Relaxed surfaces of SeO2 (P42/mbc)

Miller indices refer to the conventional cell with roughly a = 8.4 Å, c = 5.1 Å. A slab's termination, or an adsorbate's site, needn't be the most stable one. Unless it was free, the lattice is the bulk crystal's, which may come from another functional.

A (201) slab (64 O and 32 Se atoms), relaxed in r2SCAN:
96
Lattice="8.4519 0 0 0 13.2408 0 0 0 26.6951" pbc="T T F"
O 2.72 4.27 6.52
O 1.506 10.89 6.52
O 6.72 3.624 7.549
O 5.958 10.245 7.549
Se 5.144 2.687 7.754
O 0.076 5.479 7.791
Se 7.534 9.307 7.754
O 4.15 12.1 7.791
Se 6.939 5.329 8.044
Se 5.739 11.95 8.044
O 2.737 1.727 8.089
Se 2.557 4.379 8.098
O 1.489 8.348 8.089
Se 1.668 11 8.098
O 2.911 6.175 8.365
O 1.315 12.795 8.365
O 4.356 4.018 8.647
O 8.322 10.638 8.647
O 5.628 1.636 8.897
O 7.05 8.257 8.897
Se 2.486 0.599 9.233
Se 1.74 7.219 9.233
O 6.894 4.994 9.825
O 5.784 11.615 9.825
O 1.123 1.426 10.122
O 3.103 8.046 10.122
Se 5.833 6.029 10.896
Se 6.845 12.649 10.896
O 3.776 2.322 11.258
O 2.711 5.477 11.31
O 0.45 8.942 11.258
O 1.515 12.098 11.31
O 5.428 0.34 11.488
Se 5.377 2.164 11.479
O 7.25 6.961 11.488
Se 7.301 8.784 11.479
O 1.156 3.419 11.757
O 3.07 10.039 11.757
Se 1.151 1.622 11.912
Se 3.075 8.242 11.912
O 5.673 4.963 12.11
O 7.005 11.584 12.11
O 8.004 1.426 12.184
O 4.674 8.047 12.184
Se 2.446 4.441 12.525
Se 1.78 11.061 12.525
O 5.399 2.214 13.289
O 7.278 8.835 13.289
O 1.174 5.384 13.406
O 3.052 12.005 13.406
Se 6.672 3.158 14.17
Se 6.006 9.778 14.17
O 3.778 6.172 14.511
O 0.448 12.793 14.511
O 1.447 2.636 14.585
O 2.779 9.256 14.585
Se 5.377 5.977 14.783
Se 7.301 12.598 14.783
O 5.382 4.18 14.939
O 7.296 10.801 14.939
O 3.024 0.638 15.208
Se 1.151 5.435 15.216
O 1.202 7.258 15.208
Se 3.075 12.056 15.216
O 6.937 2.122 15.385
O 8.002 5.277 15.437
O 5.741 8.742 15.385
O 4.676 11.898 15.437
Se 1.607 1.57 15.799
Se 2.619 8.191 15.799
O 5.349 6.173 16.573
O 7.329 12.793 16.573
O 2.668 2.604 16.871
O 1.558 9.225 16.871
Se 5.966 0.38 17.462
Se 6.712 7 17.462
O 1.402 5.963 17.798
O 2.824 12.583 17.798
O 0.13 3.581 18.048
O 4.096 10.202 18.048
O 7.137 1.424 18.331
O 5.541 8.045 18.331
Se 6.783 3.22 18.598
O 6.963 5.872 18.606
Se 5.894 9.84 18.598
O 5.715 12.492 18.606
Se 2.713 2.269 18.651
Se 1.513 8.89 18.651
O 4.302 2.12 18.904
Se 0.918 4.912 18.942
O 8.376 8.74 18.904
Se 3.308 11.532 18.942
O 2.494 3.974 19.146
O 1.732 10.595 19.146
O 6.946 3.329 20.175
O 5.732 9.949 20.175

A (301) slab (80 O and 40 Se atoms), relaxed in r2SCAN with the first 52 atoms held:
120
Lattice="8.4519 0 0 0 17.4692 0 0 0 27.8307" pbc="T T F"
Se 1.749 8.361 11.227
O 4.675 5.36 11.39
O 3.777 16.94 11.509
Se 6.703 13.939 11.672
Se 5.38 16.809 11.747
O 5.702 2.198 11.843
O 1.197 0.721 11.881
O 3.029 9.456 11.881
O 7.255 6.34 12.251
O 1.476 13.597 12.289
O 5.423 15.074 12.251
Se 1.154 16.456 12.385
Se 2.477 1.857 12.46
O 8.002 16.324 12.623
O 0.449 10.436 12.742
Se 5.975 7.434 12.905
Se 7.297 10.304 12.98
O 1.197 2.951 13.114
O 3.029 11.686 13.114
O 6.976 13.163 13.076
O 2.75 7.093 13.522
O 7.255 8.57 13.484
O 5.423 17.304 13.484
Se 3.071 9.951 13.618
Se 1.749 12.821 13.693
O 4.675 9.82 13.856
O 3.777 3.931 13.975
Se 6.703 0.929 14.138
Se 5.38 3.799 14.213
O 1.197 5.181 14.347
O 5.702 6.658 14.309
O 3.029 13.916 14.347
O 5.423 2.065 14.717
O 7.255 10.8 14.717
O 1.476 0.588 14.755
Se 1.154 3.447 14.851
Se 2.477 6.317 14.926
O 8.002 3.315 15.089
O 0.449 14.896 15.207
Se 5.975 11.894 15.371
Se 7.297 14.764 15.446
O 6.976 0.153 15.541
O 1.197 7.411 15.58
O 3.029 16.146 15.58
O 5.423 4.295 15.949
O 7.255 13.03 15.949
O 2.75 11.553 15.988
Se 3.071 14.411 16.083
Se 1.749 17.281 16.159
O 4.675 14.28 16.322
O 3.777 8.391 16.44
Se 6.703 5.389 16.603
O 2.754 0.495 6.537
O 1.45 4.753 7.31
O 0.035 1.806 7.522
O 6.696 17.383 7.714
Se 6.899 1.676 7.76
O 1.337 11.471 7.85
O 2.962 2.676 8.037
Se 2.559 0.906 8.062
Se 5.067 16.533 8.06
Se 1.737 3.922 8.633
O 2.679 15.686 8.561
O 4.353 0.554 8.706
O 3.996 12.739 8.767
O 5.808 10.881 9.035
Se 5.574 12.653 9.083
Se 7.44 10.059 9.322
O 1.188 13.672 9.338
O 3.131 4.927 9.378
Se 1.525 11.863 9.38
O 5.551 15.676 9.357
O 6.84 1.818 9.588
O 1.444 9.165 9.851
Se 2.423 14.856 9.938
O 8.167 11.552 9.987
O 0.372 6.038 10.194
Se 5.77 2.999 10.438
Se 7.242 5.903 10.497
O 3.028 7.227 10.608
O 7.023 9.161 10.609
O 1.143 15.915 10.649
O 7.204 4.107 10.722
O 5.544 12.783 10.908
O 2.767 2.638 11.07
Se 3.07 5.475 11.065
Se 5.382 8.276 16.766
O 5.684 11.113 16.761
O 2.908 0.968 16.923
O 1.248 9.643 17.109
O 1.429 4.59 17.221
O 5.423 6.524 17.223
O 7.309 15.305 17.182
Se 1.21 7.848 17.334
Se 2.682 10.752 17.392
O 8.08 7.713 17.637
O 0.285 2.199 17.843
Se 6.029 16.364 17.893
O 7.008 4.585 17.98
O 1.612 11.933 18.242
O 7.264 0.079 18.493
Se 6.927 1.888 18.451
Se 1.011 3.692 18.509
O 5.321 8.823 18.453
O 2.901 15.544 18.473
Se 2.877 1.098 18.748
O 2.644 2.87 18.796
O 4.456 1.012 19.064
O 4.099 13.197 19.124
Se 6.715 9.829 19.198
O 5.773 15.534 19.269
O 5.49 11.075 19.793
Se 5.893 12.845 19.768
Se 3.385 14.687 19.77
O 7.115 2.28 19.98
Se 1.553 12.075 20.07
O 1.756 13.837 20.117
O 8.417 11.945 20.309
O 7.002 8.997 20.521
O 5.698 13.256 21.294

A (100) slab (32 O and 16 Se atoms), relaxed in r2SCAN:
48
Lattice="5.0962 0 0 0 8.4519 0 0 0 31.7026" pbc="T T F"
O 0 6.943 6.86
Se 0 6.638 8.417
O 1.269 5.294 8.535
O 3.827 5.294 8.535
O 2.548 8.068 8.713
Se 2.548 1.201 9.03
Se 2.548 5.331 9.764
O 2.548 3.729 10.148
O 1.239 1.225 10.256
O 3.857 1.225 10.256
Se 0 2.551 10.416
O 0 5.676 11.171
O 0 2.715 12.024
Se 0 5.97 12.764
O 1.273 7.26 12.806
O 3.824 7.26 12.806
O 2.548 4.67 13.104
Se 2.548 3.067 13.372
Se 2.548 7.298 14.079
O 2.548 0.45 14.363
O 1.269 3.02 14.643
O 3.827 3.02 14.643
Se 0 1.732 14.699
O 0 6.983 15.401
O 0 1.468 16.301
Se 0 6.72 17.004
O 1.269 5.432 17.059
O 3.827 5.432 17.059
O 2.548 8.002 17.34
Se 2.548 1.154 17.624
Se 2.548 5.385 18.331
O 2.548 3.782 18.598
O 1.273 1.192 18.897
O 3.824 1.192 18.897
Se 0 2.482 18.939
O 0 5.737 19.679
O 0 2.776 20.532
Se 0 5.9 21.286
O 1.239 7.226 21.446
O 3.857 7.226 21.446
O 2.548 4.722 21.555
Se 2.548 3.121 21.939
Se 2.548 7.251 22.673
O 2.548 0.384 22.99
O 1.269 3.158 23.167
O 3.827 3.158 23.167
Se 0 1.814 23.285
O 0 1.509 24.842

A (401) slab (96 O and 48 Se atoms), relaxed in r2SCAN with the first 72 atoms held:
144
Lattice="8.4519 0 0 0 22.0673 0 0 0 28.3932" pbc="T T F"
O 5.423 10.167 11.627
O 7.255 21.201 11.627
O 0.449 3.259 11.657
O 6.976 6.006 11.684
O 3.777 14.292 11.657
O 5.702 17.04 11.684
Se 7.297 3.154 11.908
O 3.029 4.543 11.887
Se 5.38 14.188 11.908
O 1.197 15.576 11.887
Se 5.975 0.294 12.154
Se 6.703 11.328 12.154
Se 1.749 5.736 12.335
Se 2.477 16.769 12.335
O 7.255 1.487 12.603
Se 3.071 2.875 12.581
O 5.423 12.521 12.603
Se 1.154 13.909 12.581
O 2.75 0.024 12.806
O 4.675 2.771 12.833
O 1.476 11.058 12.806
O 8.002 13.805 12.833
O 3.029 6.896 12.863
O 1.197 17.93 12.863
O 7.255 3.841 13.579
O 0.449 7.966 13.609
O 6.976 10.713 13.636
O 5.423 14.875 13.579
O 3.777 19 13.609
O 5.702 21.747 13.636
O 3.029 9.25 13.839
O 1.197 20.284 13.839
Se 7.297 7.862 13.86
Se 5.38 18.896 13.86
Se 5.975 5.002 14.106
Se 6.703 16.035 14.106
Se 1.749 10.443 14.287
Se 2.477 21.477 14.287
Se 3.071 7.583 14.533
Se 1.154 18.617 14.533
O 7.255 6.195 14.554
O 5.423 17.229 14.554
O 1.197 0.57 14.815
O 2.75 4.732 14.757
O 4.675 7.479 14.785
O 3.029 11.604 14.815
O 1.476 15.765 14.757
O 8.002 18.512 14.785
O 7.255 8.549 15.53
O 5.423 19.582 15.53
O 3.777 1.64 15.56
O 5.702 4.387 15.588
O 0.449 12.674 15.56
O 6.976 15.421 15.588
Se 5.38 1.536 15.812
O 1.197 2.924 15.791
Se 7.297 12.57 15.812
O 3.029 13.958 15.791
Se 5.975 9.709 16.058
Se 6.703 20.743 16.058
Se 2.477 4.117 16.239
Se 1.749 15.151 16.239
Se 1.154 1.257 16.485
O 7.255 10.902 16.506
Se 3.071 12.291 16.485
O 5.423 21.936 16.506
O 8.002 1.153 16.737
O 2.75 9.439 16.709
O 4.675 12.186 16.737
O 1.476 20.473 16.709
O 1.197 5.278 16.767
O 3.029 16.311 16.767
O 2.761 14.679 6.607
O 1.501 18.983 6.889
O 0.028 16.105 7.454
Se 6.894 15.992 7.702
O 6.709 14.23 7.882
O 2.997 17 7.883
Se 2.565 15.25 8.08
Se 5.087 13.41 8.284
Se 1.785 18.337 8.312
O 1.105 8.38 8.71
O 4.345 14.943 8.771
O 1.462 1.609 8.905
O 2.59 12.529 8.87
O 3.179 19.423 8.913
O 6.819 16.366 9.493
O 3.841 9.599 9.612
O 5.533 12.688 9.67
O 0.413 20.611 9.657
Se 5.421 9.537 9.922
Se 7.277 20.516 9.933
O 3.145 21.849 9.897
O 1.023 10.696 9.985
Se 1.334 8.888 10.198
Se 5.763 17.658 10.193
Se 1.791 0.992 10.332
O 5.582 7.78 10.329
Se 7.239 6.976 10.384
Se 2.333 11.927 10.354
O 7.223 18.77 10.351
Se 3.134 20.184 10.527
O 3.081 2.158 10.944
O 1.431 6.344 10.865
O 7.968 8.528 10.904
O 1.133 13.166 10.922
O 2.771 17.385 10.868
O 4.744 20.06 10.868
O 5.371 2.253 17.45
O 3.708 6.419 17.525
O 5.681 9.094 17.526
O 7.319 13.313 17.471
O 0.484 17.951 17.489
O 7.021 20.135 17.528
Se 5.318 6.295 17.867
O 1.229 7.709 18.043
Se 6.119 14.551 18.039
Se 1.213 19.503 18.009
Se 6.661 3.419 18.061
O 2.869 18.699 18.064
Se 2.689 8.82 18.201
Se 7.118 17.59 18.195
O 7.429 15.783 18.409
O 5.307 4.63 18.496
Se 1.175 5.963 18.46
Se 3.031 16.942 18.471
O 8.039 5.868 18.736
O 2.918 13.79 18.724
O 4.611 16.88 18.781
O 1.633 10.113 18.9
O 6.99 2.802 19.488
O 5.273 7.056 19.481
O 5.862 13.95 19.523
O 4.107 11.536 19.622
O 7.347 18.099 19.683
Se 6.667 8.142 20.082
Se 3.365 13.069 20.11
Se 5.887 11.228 20.314
O 5.455 9.479 20.51
O 1.743 12.249 20.511
Se 1.558 10.486 20.692
O 8.423 10.374 20.939
O 6.951 7.495 21.504
O 5.691 11.8 21.786
